Relaxed point defects in Bi2O2Se (I4/mmm)

Each is one defect in a periodic cell, named by the atoms that it adds and removes. Nearby atoms may have rearranged, and its site needn't be the most stable one. Unless it was free, the lattice is the bulk crystal's, which may come from another functional.

Ru in place of one Bi atom (Bi23O24RuSe12, charge +3), loosely relaxed in HSE06:
60
Lattice="7.7855 -7.7855 0 9.7318 1.9464 -6.1434 9.7318 1.9464 6.1434" pbc="T T T"
Se 17.472 -5.843 -6.104
Bi 15.613 -3.938 -4.257
Bi 11.563 0.119 -4.265
O 17.504 -3.567 -3.272
O 11.675 -5.846 -3.055
O 7.801 -1.932 -3.083
O 11.687 -1.917 -3.128
O 15.466 -1.878 -3.103
O 13.558 0.065 -3.101
O 15.543 1.923 -3.068
O 15.738 -5.804 -3.001
O 13.631 -3.895 -3.012
O 21.41 -3.884 -3.022
O 5.857 0.049 -3.049
O 11.512 2.001 -3.031
O 9.723 0.002 -2.926
Bi 17.487 -1.82 -1.95
Bi 13.549 -5.885 -1.787
Bi 9.743 -5.837 -1.813
Bi 13.53 -1.889 -1.844
Bi 21.487 -1.866 -1.809
Bi 13.65 1.886 -1.803
Bi 17.476 1.92 -1.757
Bi 5.938 -1.988 -1.746
Bi 9.734 -1.99 -1.716
Ru 9.705 1.561 -1.642
Se 16.351 -4.374 -0.363
Se 18.649 -4.403 -0.368
Se 8.036 0.186 -0.299
Se 11.448 0.207 -0.301
Se 7.796 -3.717 -0.057
Se 23.255 -3.981 0.045
Se 11.83 -3.788 0.018
Se 15.427 -0.023 -0.022
Se 3.993 0.094 0.008
Se 19.439 -0.131 0.074
Bi 5.724 -2.006 1.785
Bi 21.514 -1.846 1.844
Bi 9.658 -5.87 1.882
Bi 13.515 -5.888 1.912
Bi 9.758 -1.961 1.878
Bi 17.588 -1.811 1.901
Bi 13.72 1.934 1.899
Bi 17.564 2.095 1.878
Bi 13.667 -1.905 1.96
Bi 9.734 1.83 2.035
O 7.77 -1.905 2.994
O 13.664 -3.878 3.092
O 17.518 -3.915 3.107
O 9.802 -3.821 3.086
O 19.471 -1.989 3.059
O 11.749 -1.9 3.141
O 15.601 -1.943 3.144
O 13.645 0.016 3.12
O 15.541 -5.884 3.194
O 9.745 -0.081 3.214
O 11.703 1.934 3.183
Bi 15.634 -3.916 4.388
Bi 11.748 0.012 4.444
Se 13.599 -1.927 6.134

Ru in place of one Bi atom (Bi23O24RuSe12, charge +2, atomic moments summing to 2.7 μB), loosely relaxed in HSE06:
60
Lattice="7.7855 -7.7855 0 9.7318 1.9464 -6.1434 9.7318 1.9464 6.1434" pbc="T T T"
Bi 11.763 -0.212 -4.418
Bi 15.6 -4.042 -4.272
Bi 19.368 -4.028 -4.209
O 15.769 -5.959 -3.145
O 11.672 -5.838 -3.07
O 21.372 -3.886 -3.061
O 11.72 -1.964 -3.092
O 15.628 -1.976 -3.067
O 19.411 -1.981 -3.051
O 7.742 -1.922 -3.062
O 9.742 -0.078 -3.149
O 13.673 0.002 -3.08
O 11.531 1.843 -3.11
O 13.725 -3.954 -3.034
O 9.733 -3.886 -3.036
O 17.542 0.017 -3.039
O 17.534 -4.056 -2.789
Ru 9.745 1.536 -2.177
Bi 17.555 1.94 -1.888
Bi 13.589 -5.923 -1.766
Bi 9.76 -2.09 -1.782
Bi 13.653 -2.1 -1.831
Bi 5.774 -2.03 -1.814
Bi 21.376 -1.967 -1.819
Bi 13.676 1.796 -1.783
Bi 9.71 -5.918 -1.742
Bi 17.503 -2.103 -1.718
Se 8.192 0.549 -0.471
Se 11.318 0.512 -0.469
Se 7.813 -7.627 -0.081
Se 11.7 -3.702 -0.054
Se 7.813 -3.737 -0.024
Se 15.415 0.141 -0.026
Se 3.984 0.177 -0.014
Se 3.931 -3.773 0.056
Se 23.394 -3.761 0.104
Se 15.514 -3.665 0.13
Se 19.466 -3.691 0.131
Se 19.489 0.098 0.088
Bi 17.429 1.807 1.749
Bi 17.517 -5.751 1.781
Bi 13.722 -2.059 1.815
Bi 21.373 -2.063 1.768
Bi 13.525 -5.84 1.894
Bi 5.848 -2.076 1.861
Bi 9.705 -2.059 1.898
Bi 17.561 -1.975 1.863
Bi 13.634 1.976 1.88
O 5.891 0.021 3.033
O 9.726 0.048 2.979
O 15.56 -5.806 3.087
O 13.575 -3.885 3.08
O 17.51 -3.841 3.111
O 11.592 -1.956 3.139
O 15.527 -1.937 3.136
O 13.593 0.045 3.079
O 11.663 1.97 3.097
O 15.542 1.987 3.064
Bi 11.641 -0.013 4.272
Bi 15.612 -3.975 4.382

Ru in place of one Bi atom (Bi23O24RuSe12, charge +1, atomic moments summing to 1.9 μB), loosely relaxed in HSE06:
60
Lattice="7.7855 -7.7855 0 9.7318 1.9464 -6.1434 9.7318 1.9464 6.1434" pbc="T T T"
Bi 11.826 -0.051 -4.387
Bi 15.692 -3.967 -4.236
Bi 7.899 0.115 -4.205
O 11.736 1.935 -3.168
O 17.601 -4.069 -3.063
O 11.663 -1.967 -3.117
O 15.601 -2.048 -3.084
O 7.766 -1.889 -3.082
O 13.64 -0.034 -3.086
O 9.814 0.149 -3.073
O 13.623 -3.941 -3.048
O 5.834 0.038 -3.019
O 17.513 -0.022 -3.034
O 15.633 -5.845 -2.892
Ru 10.191 1.917 -2.045
Bi 9.729 -5.857 -1.862
Bi 13.761 -1.955 -1.833
Bi 17.585 -1.993 -1.765
Bi 5.834 -1.916 -1.804
Bi 9.854 -1.934 -1.777
Bi 21.464 -1.883 -1.81
Bi 13.753 1.941 -1.781
Bi 17.581 1.948 -1.762
Bi 13.748 -5.832 -1.726
Se 19.064 -4.238 -0.419
Se 11.276 0.32 -0.429
Se 19.344 -0.113 -0.067
Se 15.42 -0.02 -0.069
Se 23.239 -3.928 -0.042
Se 11.578 -3.711 -0.019
Se 3.819 -0.022 0.046
Se 23.254 -0.049 -0.002
Se 7.718 -3.905 0.061
Se 15.405 -3.815 0.081
Se 7.641 0.01 0.104
Bi 9.808 -5.791 1.78
Bi 17.437 -5.825 1.79
Bi 13.713 -2.037 1.825
Bi 5.933 -1.931 1.795
Bi 13.64 -5.877 1.856
Bi 9.677 -1.979 1.865
Bi 21.497 -1.934 1.872
Bi 17.519 -1.845 1.902
Bi 13.702 1.974 1.893
O 9.694 -3.897 3.037
O 9.699 0.023 3.049
O 11.636 1.954 3.033
O 11.673 -5.812 3.073
O 15.52 -5.83 3.131
O 13.614 -3.856 3.09
O 17.491 -3.882 3.062
O 21.374 -3.905 3.069
O 19.44 -1.974 3.081
O 11.621 -1.931 3.097
O 15.572 -1.918 3.116
O 5.846 -0.009 3.059
O 13.617 0.047 3.089
Bi 11.68 0.027 4.283
Bi 15.628 -3.919 4.385
Se 9.624 1.905 6.066

Ru in place of one Bi atom (Bi23O24RuSe12, atomic moments summing to 1 μB), relaxed in HSE06:
60
Lattice="7.7855 -7.7855 0 9.7318 1.9464 -6.1434 9.7318 1.9464 6.1434" pbc="T T T"
Bi 11.662 -0.076 -4.358
Bi 15.649 -4.023 -4.258
O 11.681 -5.832 -3.069
O 9.747 -3.911 -3.058
O 11.708 -1.965 -3.127
O 15.551 -1.929 -3.079
O 19.448 -1.93 -3.061
O 9.739 -0.076 -3.097
O 5.848 0.04 -3.072
O 13.618 0.019 -3.088
O 11.544 1.891 -3.057
O 15.723 -5.903 -3.049
O 13.687 -3.932 -3.04
O 21.382 -3.881 -3.046
O 17.507 -3.849 -2.997
Ru 9.761 1.45 -1.868
Bi 17.512 1.917 -1.878
Bi 9.763 -5.901 -1.8
Bi 13.752 -5.908 -1.776
Bi 9.731 -2.051 -1.804
Bi 5.815 -2.028 -1.817
Bi 13.617 -2.036 -1.841
Bi 17.505 -2.025 -1.786
Bi 21.381 -1.961 -1.812
Bi 13.542 1.845 -1.781
Se 11.434 0.336 -0.357
Se 8.062 0.344 -0.322
Se 7.796 -7.666 0.012
Se 3.92 -3.787 -0.041
Se 7.799 -3.757 -0.029
Se 19.447 -3.751 0.025
Se 11.689 -3.723 0.009
Se 3.976 0.124 0
Se 15.427 0.112 -0.021
Se 19.472 0.079 0.037
Se 23.364 -3.815 0.056
Se 15.523 -3.719 0.094
Bi 17.499 -5.812 1.793
Bi 13.727 -2.058 1.788
Bi 5.79 -2.026 1.845
Bi 17.571 -1.984 1.827
Bi 21.438 -2.027 1.804
Bi 17.514 1.903 1.8
Bi 9.614 -5.972 1.906
Bi 13.52 -5.863 1.872
Bi 9.726 -2.034 1.856
Bi 13.672 1.975 1.87
O 5.866 0.004 3.026
O 9.719 0.032 3.015
O 17.499 0 3.045
O 15.561 -5.825 3.093
O 13.609 -3.887 3.071
O 17.521 -3.864 3.086
O 15.557 -1.954 3.112
O 7.785 -1.939 3.072
O 11.634 -1.936 3.103
O 13.625 0.036 3.063
O 11.675 1.961 3.088
Bi 11.688 -0.04 4.283
Bi 15.589 -3.949 4.361

Ru in place of one Bi atom (Bi23O24RuSe12, charge -1), loosely relaxed in HSE06:
60
Lattice="7.7855 -7.7855 0 9.7318 1.9464 -6.1434 9.7318 1.9464 6.1434" pbc="T T T"
Se 9.694 1.899 -6.084
Bi 15.66 -3.934 -4.251
Bi 11.619 0.107 -4.252
O 15.468 -5.871 -3.147
O 9.738 -3.883 -3.056
O 19.457 -1.943 -3.069
O 9.688 -0.047 -3.108
O 17.502 -0.023 -3.054
O 15.561 1.924 -3.085
O 13.621 -3.881 -3.023
O 17.548 -3.899 -2.985
O 21.42 -3.891 -3.049
O 7.756 -1.962 -3.029
O 15.55 -1.979 -3.048
O 11.692 -1.927 -3.05
O 5.803 -0.034 -2.998
O 13.6 -0.01 -3.008
O 11.683 1.982 -2.997
Bi 9.746 -5.829 -1.862
Bi 13.747 -5.823 -1.793
Bi 5.832 -1.958 -1.795
Bi 17.517 -1.96 -1.763
Bi 21.414 -1.962 -1.753
Bi 13.673 -1.903 -1.824
Bi 9.739 -1.797 -1.786
Bi 13.631 1.933 -1.756
Bi 17.51 1.94 -1.818
Ru 17.971 -5.408 -1.553
Se 11.339 0.36 -0.255
Se 15.929 -4.258 -0.234
Se 19.416 -3.929 -0.2
Se 23.321 -3.886 -0.096
Se 15.508 -0.067 -0.043
Se 19.479 -0.071 -0.035
Se 23.322 -0.042 -0.034
Se 7.763 -3.93 0.092
Se 11.717 -3.86 0.051
Se 7.71 -0.126 0.084
Se 3.869 -0.034 0.086
Bi 9.681 1.899 1.701
Bi 13.565 -5.89 1.839
Bi 9.662 -1.997 1.841
Bi 5.839 -1.934 1.79
Bi 9.725 -5.834 1.854
Bi 13.596 -1.973 1.903
Bi 17.545 -1.91 1.888
Bi 21.461 -1.859 1.895
Bi 13.644 1.976 1.899
Bi 17.567 2.007 1.852
O 13.654 -3.893 3.039
O 15.532 -5.866 3.104
O 17.534 -3.876 3.059
O 21.409 -3.876 3.052
O 15.553 -1.969 3.091
O 11.69 -1.939 3.086
O 9.713 -0.04 3.076
O 13.592 -0.016 3.062
O 11.714 1.949 3.109
Bi 15.568 -3.934 4.334
Bi 11.644 -0.017 4.337

Ru in place of one Bi atom (Bi23O24RuSe12, charge -3), relaxed in HSE06:
60
Lattice="7.7855 -7.7855 0 9.7318 1.9464 -6.1434 9.7318 1.9464 6.1434" pbc="T T T"
Se 9.707 1.936 -6.073
Bi 15.65 -3.947 -4.332
Bi 11.609 0.084 -4.334
O 15.456 -5.829 -3.225
O 17.52 -3.785 -3.218
O 9.738 -0.091 -3.203
O 11.809 1.957 -3.244
O 11.718 -5.776 -3.118
O 9.805 -3.865 -3.096
O 13.624 -3.86 -3.081
O 15.5 -1.964 -3.121
O 11.729 -1.935 -3.124
O 13.61 -0.04 -3.079
O 17.437 -0.045 -3.099
O 15.531 1.877 -3.124
Bi 13.623 -1.946 -1.86
Bi 13.802 -5.787 -1.799
Bi 9.892 -5.72 -1.789
Bi 17.522 -2.139 -1.788
Bi 21.394 -1.962 -1.827
Bi 5.881 -1.92 -1.819
Bi 9.769 -1.748 -1.79
Bi 17.363 1.81 -1.779
Bi 13.461 1.918 -1.802
Se 15.687 -4.016 -0.166
Se 19.318 -3.987 -0.173
Se 11.56 0.114 -0.178
Ru 9.741 1.947 -0.199
Se 11.689 -3.873 -0.067
Se 23.282 -3.895 -0.073
Se 19.479 -0.087 -0.074
Se 15.549 -0.025 -0.068
Se 7.94 0.083 -0.148
Se 7.751 -3.82 -0.025
Se 3.951 -0.013 -0.047
Bi 9.676 -5.892 1.807
Bi 5.787 -2.003 1.828
Bi 13.634 -1.938 1.828
Bi 21.449 -1.89 1.829
Bi 17.585 2.029 1.82
Bi 13.581 -5.882 1.869
Bi 9.646 -1.981 1.863
Bi 17.579 -1.902 1.877
Bi 13.678 1.987 1.873
Bi 9.731 1.939 2.26
O 13.629 -3.85 3.012
O 13.645 -0.032 3.028
O 11.695 -5.812 3.068
O 9.756 -3.878 3.053
O 11.745 -1.956 3.055
O 15.523 -1.922 3.066
O 17.504 -0.009 3.055
O 15.566 1.931 3.079
O 15.331 -5.862 3.225
O 17.526 -3.678 3.175
O 9.716 -0.23 3.189
O 11.903 1.969 3.194
Bi 15.509 -3.827 4.353
Bi 11.75 -0.086 4.354
Se 13.61 -1.956 5.987

Ru in place of one Bi atom (Bi23O24RuSe12, charge -2, atomic moments summing to 0.7 μB), relaxed in HSE06:
60
Lattice="7.7855 -7.7855 0 9.7318 1.9464 -6.1434 9.7318 1.9464 6.1434" pbc="T T T"
Bi 15.614 -3.851 -4.349
Bi 11.608 0.116 -4.268
O 9.739 -3.881 -3.068
O 13.653 -3.941 -3.086
O 21.374 -3.942 -3.068
O 17.511 -3.773 -3.118
O 11.731 -1.996 -3.073
O 15.526 -1.929 -3.141
O 9.745 -0.176 -3.136
O 15.727 -5.816 -3.019
O 7.781 -1.973 -3.045
O 5.868 0.01 -3.044
O 13.579 0.013 -3.043
O 11.523 1.977 -3.041
Bi 9.745 -5.829 -1.863
Bi 13.817 -5.8 -1.756
Bi 5.854 -1.946 -1.797
Bi 9.742 -1.901 -1.815
Bi 13.664 -1.907 -1.844
Bi 17.547 -1.881 -1.81
Bi 21.431 -1.901 -1.801
Bi 13.452 2.004 -1.763
Bi 17.477 1.983 -1.826
Ru 17.478 -5.247 -1.738
Se 15.753 -4.116 -0.268
Se 19.243 -4.143 -0.269
Se 23.277 -3.999 -0.07
Se 19.447 -0.136 -0.091
Se 7.768 -3.93 0.029
Se 11.789 -3.946 0.047
Se 15.565 -0.151 0.038
Se 3.879 -0.052 0.019
Se 7.846 -0.048 -0.031
Se 19.441 3.809 0.035
Se 11.738 -0.132 0.101
Bi 9.7 -5.826 1.806
Bi 5.791 -1.883 1.809
Bi 9.698 -1.929 1.817
Bi 13.509 -1.844 1.767
Bi 9.726 1.925 1.755
Bi 13.557 -5.857 1.85
Bi 17.486 -1.876 1.856
Bi 21.461 -1.904 1.869
Bi 13.686 1.973 1.88
Bi 17.621 2.059 1.889
O 9.752 -3.881 3.036
O 17.532 -3.906 3.036
O 21.377 -3.888 3.042
O 15.578 -5.86 3.071
O 13.618 -3.93 3.057
O 15.594 -1.957 3.105
O 7.769 -1.941 3.059
O 11.685 -1.941 3.105
O 5.831 -0.006 3.062
O 9.72 -0.013 3.064
O 13.63 0 3.081
O 11.686 1.937 3.106
Bi 15.556 -3.875 4.29
Bi 11.66 0.025 4.365
Se 13.602 -2.021 6.076

V in place of one Bi atom (Bi23O24Se12V, charge +2), loosely relaxed in r2SCAN:
60
Lattice="7.7855 -7.7855 0 9.7318 1.9464 -6.1434 9.7318 1.9464 6.1434" pbc="T T T"
Se 13.692 -1.866 -6.026
Bi 15.427 -3.843 -4.413
Bi 11.726 -0.14 -4.404
Bi 19.35 -4.025 -4.204
O 15.707 -5.851 -3.243
O 9.711 0.114 -3.222
O 13.645 -3.919 -3.071
O 19.417 -2.021 -3.059
O 7.777 -1.921 -3.082
O 11.651 -1.919 -3.094
O 15.603 -1.944 -3.069
O 5.853 0.008 -3.055
O 13.636 0.034 -3.059
O 11.667 -5.831 -3.039
O 21.353 -3.951 -3.029
O 9.722 -3.881 -3.01
O 17.545 0.004 -3.018
O 17.47 -4.108 -2.905
O 11.445 1.878 -2.935
V 9.495 1.7 -2.469
Bi 17.557 1.96 -1.89
Bi 13.529 -5.888 -1.8
Bi 5.804 -2.007 -1.807
Bi 9.711 -2.041 -1.786
Bi 13.554 -2.048 -1.77
Bi 21.382 -2.009 -1.79
Bi 9.705 -5.88 -1.728
Bi 17.446 -2.111 -1.745
Bi 13.506 1.826 -1.738
Se 8.436 0.693 -0.571
Se 11.727 -3.792 -0.113
Se 7.861 -3.73 -0.017
Se 4.029 0.119 -0.021
Se 19.48 -3.85 0.112
Se 23.399 -3.773 0.081
Se 15.521 -3.641 0.094
Se 11.911 0.005 0.092
Se 15.61 0.102 0.061
Se 19.523 0.079 0.081
Bi 17.331 1.755 1.635
Bi 17.618 -5.755 1.722
Bi 13.618 -1.964 1.824
Bi 17.499 -1.974 1.847
Bi 21.326 -2.025 1.804
Bi 13.597 1.91 1.849
Bi 13.533 -5.848 1.901
Bi 9.732 -2.054 1.904
Bi 5.824 -1.985 1.896
O 15.587 -5.826 3.015
O 9.742 0.021 2.985
O 13.565 -3.941 3.109
O 17.533 -3.871 3.077
O 15.572 -1.942 3.139
O 5.875 0.019 3.085
O 13.63 0.003 3.123
O 11.699 1.957 3.113
O 11.613 -1.997 3.158
Bi 15.601 -3.985 4.302
Bi 11.607 0.008 4.299
Se 17.591 -5.725 6.042

V in place of one Bi atom (Bi23O24Se12V, atomic moments summing to 1.8 μB), loosely relaxed in r2SCAN:
60
Lattice="7.7855 -7.7855 0 9.7318 1.9464 -6.1434 9.7318 1.9464 6.1434" pbc="T T T"
Se 13.627 -1.944 -6.11
Bi 15.546 -3.881 -4.329
Bi 11.674 -0.014 -4.328
O 11.677 -5.837 -3.059
O 15.692 -5.83 -3.051
O 13.629 -3.916 -3.062
O 15.58 -1.964 -3.085
O 19.446 -1.967 -3.074
O 7.803 -1.923 -3.076
O 11.659 -1.93 -3.087
O 13.613 0.009 -3.06
O 11.558 1.946 -3.059
O 15.569 1.944 -3.07
O 17.518 -4.002 -3.04
O 9.723 -3.882 -3.023
O 21.392 -3.918 -3.042
O 5.855 0.024 -3.042
O 17.519 -0.017 -3.033
O 9.728 0.119 -3.033
V 17.519 -5.834 -2.295
Bi 9.715 -5.86 -1.818
Bi 13.651 -5.823 -1.779
Bi 5.832 -1.955 -1.815
Bi 13.624 -1.953 -1.811
Bi 17.496 -1.992 -1.79
Bi 21.42 -1.952 -1.817
Bi 9.742 -1.908 -1.785
Bi 13.604 1.908 -1.783
Bi 17.536 1.955 -1.823
Se 7.791 -3.872 0.02
Se 11.695 -3.865 -0.033
Se 15.607 -3.915 -0.004
Se 19.465 -3.896 0.046
Se 23.351 -3.888 0.009
Se 3.905 0 0.01
Se 7.798 0.015 0.028
Se 11.664 0.027 -0.008
Se 15.56 -0.015 -0.045
Se 19.462 0 0.02
Bi 17.51 -5.836 1.677
Bi 13.617 -5.861 1.827
Bi 9.728 -5.844 1.839
Bi 9.706 -1.951 1.828
Bi 21.372 -1.962 1.817
Bi 5.855 -1.929 1.807
Bi 13.617 -1.945 1.807
Bi 17.533 -1.945 1.831
Bi 13.61 1.971 1.831
Bi 17.512 1.956 1.839
O 17.519 -3.893 3.033
O 9.731 0 3.03
O 15.565 -5.842 3.063
O 13.614 -3.897 3.053
O 11.669 -1.958 3.09
O 15.577 -1.943 3.088
O 13.63 0.004 3.055
O 11.681 1.945 3.072
Bi 15.591 -3.923 4.302
Bi 11.656 0.01 4.303
Se 17.519 -5.83 6.104

V in place of one Bi atom (Bi23O24Se12V, charge -2, atomic moments summing to 3.3 μB), relaxed in r2SCAN:
60
Lattice="7.7855 -7.7855 0 9.7318 1.9464 -6.1434 9.7318 1.9464 6.1434" pbc="T T T"
Bi 15.535 -3.897 -4.334
Bi 11.689 0.009 -4.34
O 11.678 -5.833 -3.061
O 17.523 -3.971 -3.1
O 13.613 -3.891 -3.054
O 15.576 -1.984 -3.075
O 19.458 -1.978 -3.082
O 7.795 -1.908 -3.076
O 11.659 -1.916 -3.076
O 13.624 -0.009 -3.051
O 9.723 0.092 -3.092
O 11.698 1.939 -3.059
O 15.57 1.939 -3.074
O 15.552 -5.829 -3.048
O 9.72 -3.866 -3.022
O 21.408 -3.904 -3.047
O 5.834 0.011 -3.038
O 17.519 -0.03 -3.037
V 17.526 -5.831 -2.336
Bi 9.707 -5.849 -1.821
Bi 13.658 -5.838 -1.801
Bi 5.821 -1.967 -1.8
Bi 17.524 -2.002 -1.818
Bi 9.719 -1.892 -1.801
Bi 13.62 -1.947 -1.824
Bi 21.434 -1.931 -1.801
Bi 13.602 1.931 -1.806
Bi 17.549 1.951 -1.819
Se 7.798 -3.874 -0.006
Se 11.674 -3.875 0.02
Se 23.361 -3.881 0.011
Se 3.893 -0.006 0.029
Se 15.577 -0.031 0.015
Se 19.452 -0.022 -0.014
Se 15.594 -3.884 0.073
Se 19.464 -3.873 0.087
Se 7.795 -0.008 0.059
Se 11.684 -0.002 0.054
Bi 17.506 -5.834 1.66
Bi 9.753 -5.851 1.818
Bi 13.627 -5.841 1.82
Bi 9.727 -1.954 1.806
Bi 21.353 -1.96 1.821
Bi 5.876 -1.924 1.803
Bi 13.616 -1.946 1.784
Bi 17.505 -1.945 1.812
Bi 13.597 1.957 1.822
Bi 17.484 1.966 1.819
O 17.522 -3.895 3.043
O 9.727 0.001 3.037
O 15.572 -5.844 3.07
O 13.623 -3.896 3.069
O 11.667 -1.959 3.101
O 15.58 -1.937 3.102
O 13.624 0.002 3.069
O 11.678 1.948 3.078
Bi 15.593 -3.914 4.313
Bi 11.653 0.011 4.312
Se 13.627 -1.957 6.138
Se 9.733 1.937 6.123

V in place of one Bi atom (Bi23O24Se12V, charge -1, atomic moments summing to 2.6 μB), relaxed in r2SCAN:
60
Lattice="7.7855 -7.7855 0 9.7318 1.9464 -6.1434 9.7318 1.9464 6.1434" pbc="T T T"
Bi 15.564 -3.855 -4.332
Bi 11.661 -0.019 -4.323
O 11.689 -5.837 -3.055
O 15.642 -5.83 -3.1
O 13.638 -3.912 -3.052
O 7.789 -1.937 -3.07
O 11.673 -1.942 -3.074
O 15.563 -1.944 -3.07
O 15.554 1.946 -3.061
O 11.596 1.953 -3.102
O 9.724 -3.884 -3.029
O 17.515 -3.872 -3.04
O 21.385 -3.911 -3.049
O 5.862 0.01 -3.047
O 9.725 0 -3.021
O 13.597 0.008 -3.048
O 17.52 -0.012 -3.043
V 17.512 -5.821 -2.323
Bi 9.721 -5.863 -1.825
Bi 13.674 -5.831 -1.797
Bi 5.827 -1.967 -1.803
Bi 17.515 -1.997 -1.796
Bi 9.734 -1.89 -1.788
Bi 13.624 -1.948 -1.808
Bi 21.433 -1.946 -1.804
Bi 13.586 1.92 -1.796
Bi 17.536 1.962 -1.826
Se 7.777 -3.897 0.018
Se 11.697 -3.927 -0.006
Se 15.588 -3.909 0.019
Se 23.359 -3.906 -0.019
Se 3.891 0.006 -0.001
Se 11.697 -0.006 0.036
Se 15.549 0.021 -0.018
Se 19.471 0.01 0.018
Se 19.475 -3.881 0.062
Se 7.783 -0.024 0.052
Bi 17.508 -5.835 1.654
Bi 9.72 -5.824 1.834
Bi 13.605 -5.843 1.822
Bi 21.372 -1.968 1.829
Bi 5.86 -1.909 1.816
Bi 9.717 -1.941 1.832
Bi 13.61 -1.938 1.794
Bi 17.523 -1.948 1.837
Bi 17.517 1.947 1.832
Bi 13.619 1.96 1.827
O 17.519 -3.897 3.026
O 9.735 0.002 3.029
O 15.571 -5.847 3.056
O 9.734 -3.894 3.072
O 13.612 -3.903 3.057
O 11.676 -1.954 3.101
O 15.575 -1.947 3.093
O 13.634 0.007 3.059
O 11.68 1.946 3.067
Bi 15.589 -3.927 4.306
Bi 11.66 0.017 4.313
Se 13.624 -1.951 6.14
Se 9.73 1.942 6.116

V in place of one Bi atom (Bi23O24Se12V, charge +1, atomic moments summing to 0.9 μB), loosely relaxed in r2SCAN:
60
Lattice="7.7855 -7.7855 0 9.7318 1.9464 -6.1434 9.7318 1.9464 6.1434" pbc="T T T"
Se 13.683 -1.877 -6.067
Bi 15.465 -3.892 -4.391
Bi 11.677 -0.096 -4.38
O 11.664 -5.829 -3.052
O 15.662 -5.814 -3.122
O 13.631 -3.91 -3.066
O 15.584 -1.951 -3.068
O 19.432 -2.003 -3.067
O 7.784 -1.927 -3.078
O 11.663 -1.925 -3.09
O 13.63 0.016 -3.054
O 9.74 0.094 -3.115
O 9.723 -3.882 -3.012
O 21.375 -3.937 -3.035
O 5.84 0.009 -3.046
O 17.536 -0.009 -3.033
O 11.5 1.895 -2.972
O 17.482 -4.07 -2.946
V 9.555 1.772 -2.389
Bi 17.542 1.945 -1.89
Bi 9.719 -5.87 -1.788
Bi 13.61 -5.888 -1.788
Bi 17.463 -2.082 -1.768
Bi 5.798 -2.005 -1.799
Bi 9.699 -1.96 -1.784
Bi 13.562 -2.031 -1.785
Bi 21.396 -1.998 -1.796
Bi 13.526 1.851 -1.76
Se 8.222 0.474 -0.471
Se 7.835 -7.69 -0.043
Se 11.71 -3.816 -0.032
Se 7.85 -3.749 0
Se 4.006 0.086 0.01
Se 19.482 -3.841 0.064
Se 23.401 -3.806 0.075
Se 15.553 -3.69 0.075
Se 11.846 0.034 0.062
Se 15.647 0.123 0.075
Se 19.497 0.081 0.08
Bi 17.557 -5.816 1.67
Bi 17.378 1.807 1.694
Bi 13.618 -1.97 1.797
Bi 17.513 -1.972 1.843
Bi 21.34 -2.008 1.817
Bi 13.597 1.925 1.845
Bi 9.65 -5.942 1.897
Bi 13.553 -5.843 1.864
Bi 5.808 -1.999 1.869
Bi 9.739 -2.041 1.869
O 15.585 -5.835 3.018
O 9.738 0.015 2.982
O 13.588 -3.923 3.087
O 17.532 -3.882 3.057
O 11.632 -1.984 3.133
O 15.575 -1.945 3.125
O 5.865 0.01 3.063
O 13.627 -0.003 3.1
O 11.69 1.949 3.098
Bi 15.606 -3.968 4.292
Bi 11.625 0.008 4.293

V in place of one Bi atom (Bi23O24Se12V, charge +3, atomic moments summing to 0.9 μB), loosely relaxed in r2SCAN:
60
Lattice="7.7855 -7.7855 0 9.7318 1.9464 -6.1434 9.7318 1.9464 6.1434" pbc="T T T"
Se 13.656 -1.93 -6.079
Bi 15.407 -3.725 -4.462
Bi 11.581 -0.09 -4.339
O 15.793 -5.844 -3.509
O 13.632 -3.888 -3.098
O 11.629 -1.94 -3.064
O 15.543 -1.915 -3.067
O 9.679 0.006 -3.057
O 17.514 0.013 -3.05
O 11.45 1.932 -3.09
O 21.342 -3.951 -3.031
O 9.73 -3.886 -3.001
O 17.484 -3.925 -3.025
O 19.458 -1.979 -3.038
O 5.88 -0.019 -3.025
O 13.562 0.01 -3.048
O 15.536 1.945 -3.016
V 17.338 -5.868 -2.697
Bi 13.399 -5.875 -1.804
Bi 5.794 -2.112 -1.794
Bi 9.752 -2.014 -1.811
Bi 13.531 -2.005 -1.821
Bi 17.481 -1.985 -1.805
Bi 21.435 -2.023 -1.754
Bi 13.535 1.894 -1.767
Bi 17.534 1.954 -1.842
Bi 9.705 -5.888 -1.692
Se 8.44 1.654 -0.581
Se 11.698 -3.887 -0.06
Se 4.058 0.081 -0.052
Se 23.324 -3.927 -0.012
Se 15.599 -3.837 -0.015
Se 15.561 -0.054 0.046
Se 7.819 -3.803 0.058
Se 19.499 -0.01 0.085
Se 19.477 -3.906 0.171
Se 11.748 -0.057 0.176
Bi 17.388 1.72 1.718
Bi 9.639 -5.824 1.839
Bi 21.301 -2.035 1.763
Bi 13.545 -1.923 1.843
Bi 13.645 1.889 1.847
Bi 13.526 -5.853 1.917
Bi 5.757 -1.963 1.893
Bi 9.783 -2.023 1.921
Bi 17.554 -2.007 1.876
Bi 9.999 1.939 1.868
O 15.587 -5.893 3.037
O 21.361 -3.903 3.047
O 13.582 -3.963 3.119
O 17.57 -3.912 3.129
O 15.573 -2.033 3.128
O 13.653 -0.073 3.108
O 9.781 -0.042 3.104
O 17.51 -0.046 3.097
O 11.682 -2.016 3.161
O 11.802 1.896 3.225
Bi 15.592 -4.018 4.299
Bi 11.649 -0.032 4.422
Se 9.864 1.956 6.061
